Relaxed structures: Fm-3m Ar(110) on F-43m BeSe(110)

2 cells of Ar(110) on 2 of BeSe(110), with [1-12] along [1-1-2]; the film is strained by −0.4% and −0.4% in the plane and +0.7% along its normal. The learned potential PET-MAD placed the film on the substrate, for up to three pairs of terminations. DFT then relaxed up to 6 Å on each side of the interface, with the rest of the substrate held and the rest of the film rigid, and the same atoms of each slab alone.

The interface (Ar20Be20Se20), relaxed in r2SCAN+rVV10:
60
Lattice="3.6455 5.1555 0 -3.6455 5.1555 0 0 0 50.4" pbc="T T F"
Se 0.002 1.208 6.749
Se 0.002 6.363 6.749
Be -1.821 7.365 7.297
Be 1.825 7.365 7.297
Be 0.003 0.011 8.627
Be 0.003 5.167 8.627
Se -1.821 3.871 8.689
Se 1.824 3.871 8.689
Se 0.001 1.28 10.496
Se 0.001 6.436 10.496
Be -1.821 7.729 10.518
Be 1.824 7.729 10.518
Be 0 0 12.318
Se -1.823 3.867 12.318
Se 1.823 3.867 12.318
Be 0 5.155 12.318
Se 0 1.289 14.14
Be -1.823 2.578 14.14
Be 1.823 2.578 14.14
Se 0 6.444 14.14
Be 0 0 15.963
Se -1.823 3.867 15.963
Se 1.823 3.867 15.963
Be 0 5.155 15.963
Se 0 1.289 17.786
Be -1.823 2.578 17.786
Be 1.823 2.578 17.786
Se 0 6.444 17.786
Be 0 -0.001 19.596
Se -1.823 3.858 19.621
Se 1.823 3.858 19.621
Be 0 5.155 19.596
Se 0 1.302 21.432
Se 0 6.457 21.432
Be -1.823 2.595 21.505
Be 1.823 2.595 21.505
Be 0 4.82 22.846
Be 0 9.976 22.846
Se -1.823 3.806 23.379
Se 1.823 3.806 23.378
Ar 0.001 1.373 25.897
Ar -0.001 6.534 25.892
Ar -1.817 3.996 27.773
Ar 1.83 4.001 27.77
Ar -1.886 6.604 30.265
Ar 1.762 6.603 30.268
Ar -0.053 4.032 32.1
Ar -0.053 9.188 32.1
Ar -1.876 6.61 33.944
Ar 1.77 6.61 33.944
Ar -0.053 4.032 35.787
Ar -0.053 9.188 35.787
Ar -1.876 6.61 37.631
Ar 1.77 6.61 37.631
Ar -0.064 4.03 39.627
Ar -0.064 9.185 39.627
Ar -1.884 6.599 41.548
Ar 1.761 6.599 41.548
Ar -0.07 4.03 43.49
Ar -0.07 9.185 43.49

The strained slab of Fm-3m Ar(110) alone (Ar20), relaxed in r2SCAN+rVV10:
20
Lattice="3.6455 5.1555 0 -3.6455 5.1555 0 0 0 30.24" pbc="T T F"
Ar -1.896 6.622 6.542
Ar 1.77 6.631 6.502
Ar -0.052 4.022 8.469
Ar -0.072 9.191 8.468
Ar -1.873 6.623 10.379
Ar 1.794 6.615 10.406
Ar -0.027 4.052 12.349
Ar -0.027 9.208 12.349
Ar -1.85 6.63 14.193
Ar 1.796 6.63 14.193
Ar -0.027 4.052 16.036
Ar -0.027 9.208 16.036
Ar -1.85 6.63 17.88
Ar 1.796 6.63 17.88
Ar -0.038 4.05 19.876
Ar -0.038 9.205 19.876
Ar -1.859 6.619 21.797
Ar 1.787 6.619 21.797
Ar -0.044 4.05 23.738
Ar -0.044 9.205 23.738
